Relaxed crystal structures

EuCN2 (R-3m), relaxed in r2SCAN:
{"group": "R-3m", "cell": {"a": 3.897, "c": 15.104}, "sites": [["Eu", "3a", 0, 0, 0], ["C", "3b", 0, 0, 0.5], ["N", "6c", 0, 0, 0.4185]]}

Eu(N3)F (P4/nmm), relaxed in r2SCAN:
{"group": "P4/nmm", "origin": 2, "cell": {"a": 3.997, "c": 8.664}, "sites": [["Eu", "2c", 0.25, 0.25, 0.1673], ["F", "2a", 0.75, 0.25, 0], ["N", "2c", 0.25, 0.25, 0.4564], ["N", "2c", 0.25, 0.25, 0.5893], ["N", "2c", 0.25, 0.25, 0.7274]]}

Eu(N3)F (Cmcm), relaxed in r2SCAN:
{"group": "Cmcm", "cell": {"a": 4.181, "b": 6.816, "c": 11.39}, "sites": [["Eu", "4c", 0, 0.3624, 0.25], ["F", "4c", 0, 0.7056, 0.25], ["N", "4a", 0, 0, 0], ["N", "8f", 0, 0.0528, 0.0983]]}

Eu2(CN2)F2 (I4/mmm), relaxed in r2SCAN:
{"group": "I4/mmm", "cell": {"a": 3.705, "c": 15.206}, "sites": [["Eu", "4e", 0, 0, 0.3536], ["F", "4d", 0, 0.5, 0.25], ["C", "2a", 0, 0, 0], ["N", "4e", 0, 0, 0.0814]]}
